Relaxed crystal structures

NdPS4 (I41/acd), relaxed in r2SCAN:
{"group": "I4_1/acd", "origin": 2, "cell": {"a": 10.961, "c": 19.448}, "sites": [["Nd", "8a", 0, 0.25, 0.375], ["Nd", "8b", 0, 0.25, 0.125], ["P", "16e", 0.0375, 0, 0.25], ["S", "32g", 0.0668, 0.002, 0.8368], ["S", "32g", 0.0925, 0.1132, 0.0019]]}

CuCdPS4 (I-4), relaxed in r2SCAN:
{"group": "I-4", "cell": {"a": 5.746, "c": 9.286}, "sites": [["Cd", "2a", 0, 0, 0], ["Cu", "2b", 0, 0, 0.5], ["P", "2c", 0, 0.5, 0.25], ["S", "8g", 0.2378, 0.3014, 0.1381]]}

CuHgPS4 (I-4), relaxed in r2SCAN:
{"group": "I-4", "cell": {"a": 5.731, "c": 9.379}, "sites": [["Hg", "2a", 0, 0, 0], ["Cu", "2b", 0, 0, 0.5], ["P", "2c", 0, 0.5, 0.25], ["S", "8g", 0.2402, 0.3023, 0.1394]]}

Li2AgPS4 (I-42m), relaxed in r2SCAN:
{"group": "I-42m", "cell": {"a": 5.593, "c": 10.168}, "sites": [["P", "2a", 0, 0, 0], ["Ag", "2b", 0, 0, 0.5], ["Li", "4d", 0, 0.5, 0.25], ["S", "8i", 0.2095, 0.2095, 0.1194]]}

AgZnPS4 (I-4), relaxed in r2SCAN:
{"group": "I-4", "cell": {"a": 5.798, "c": 9.264}, "sites": [["Zn", "2a", 0, 0, 0], ["Ag", "2b", 0, 0, 0.5], ["P", "2c", 0, 0.5, 0.25], ["S", "8g", 0.2027, 0.2694, 0.1389]]}

Li6Zn3P4S16 (P1), relaxed in r2SCAN:
{"group": "P1", "cell": {"a": 8.141, "b": 8.145, "c": 9.145, "alpha": 89.96, "beta": 90.05, "gamma": 89.95}, "sites": [["Li", "1a", 0, 0, 0], ["Li", "1a", 0.2445, 0.2513, 0.7446], ["Li", "1a", -0.0011, 0.0006, 0.4855], ["Li", "1a", 0.5057, 0.5069, 0.4891], ["Li", "1a", 0.5068, 0.0005, -0.0015], ["Li", "1a", -0.0014, 0.5088, 0.0002], ["Zn", "1a", 0.5028, 0.5094, -0.0012], ["Zn", "1a", 0.5071, 0.0039, 0.4882], ["Zn", "1a", -0.001, 0.5051, 0.4854], ["P", "1a", 0.2586, 0.2525, 0.2423], ["P", "1a", 0.7467, 0.7581, 0.2434], ["P", "1a", 0.7555, 0.2601, 0.7385], ["P", "1a", 0.2492, 0.749, 0.7476], ["S", "1a", 0.2527, 0.0455, 0.1236], ["S", "1a", 0.742, 0.5375, 0.1326], ["S", "1a", 0.7468, 0.0413, 0.6278], ["S", "1a", 0.2477, 0.5391, 0.6167], ["S", "1a", 0.7542, 0.9696, 0.132], ["S", "1a", 0.2606, 0.4724, 0.1294], ["S", "1a", 0.2593, 0.9632, 0.6206], ["S", "1a", 0.7579, 0.4744, 0.6224], ["S", "1a", 0.0385, 0.756, 0.8578], ["S", "1a", 0.54, 0.2644, 0.8625], ["S", "1a", 0.5332, 0.7592, 0.3635], ["S", "1a", 0.0418, 0.2597, 0.3601], ["S", "1a", 0.9611, 0.2527, 0.8656], ["S", "1a", 0.4705, 0.7454, 0.8552], ["S", "1a", 0.4704, 0.2513, 0.366], ["S", "1a", 0.9665, 0.7467, 0.356]]}

AgCdPS4 (I-4), relaxed in r2SCAN:
{"group": "I-4", "cell": {"a": 5.514, "c": 10.162}, "sites": [["Cd", "2a", 0, 0, 0], ["Ag", "2d", 0, 0.5, 0.75], ["P", "2c", 0, 0.5, 0.25], ["S", "8g", 0.2379, 0.3198, 0.1282]]}

CuCdPS4 (P-42c), relaxed in r2SCAN:
{"group": "P-42c", "cell": {"a": 5.719, "c": 9.412}, "sites": [["Cd", "2e", 0, 0, 0], ["Cu", "2f", 0.5, 0.5, 0], ["P", "2d", 0, 0.5, 0.25], ["S", "8n", 0.2336, 0.2957, 0.1381]]}

CuCdPS4 (Pna21), relaxed in r2SCAN:
{"group": "Pna2_1", "cell": {"a": 12.769, "b": 7.42, "c": 6.117}, "sites": [["P", "4a", 0.0931, 0.2654, 0], ["Cd", "4a", 0.0718, 0.7734, 1.0027], ["Cu", "4a", 0.3401, 0.0142, 0.0051], ["S", "4a", 0.1107, 0.2548, 0.3361], ["S", "4a", 0.9368, 0.2343, 0.9216], ["S", "4a", 0.1727, 0.05, 0.8642], ["S", "4a", 0.1707, 0.4867, 0.8771]]}

CuCdPS4 (Pna21), relaxed in r2SCAN:
{"group": "Pna2_1", "cell": {"a": 13.114, "b": 7.398, "c": 6.16}, "sites": [["P", "4a", 0.3386, 0.4662, 0], ["Cd", "4a", 0.3211, -0.0206, 1.0037], ["Cu", "4a", 0.0892, 0.2079, 0.0014], ["S", "4a", 0.3524, 0.4527, 0.3321], ["S", "4a", 0.1854, 0.4608, 0.9162], ["S", "4a", 0.4225, 0.2524, 0.8718], ["S", "4a", 0.4104, 0.6898, 0.8727]]}
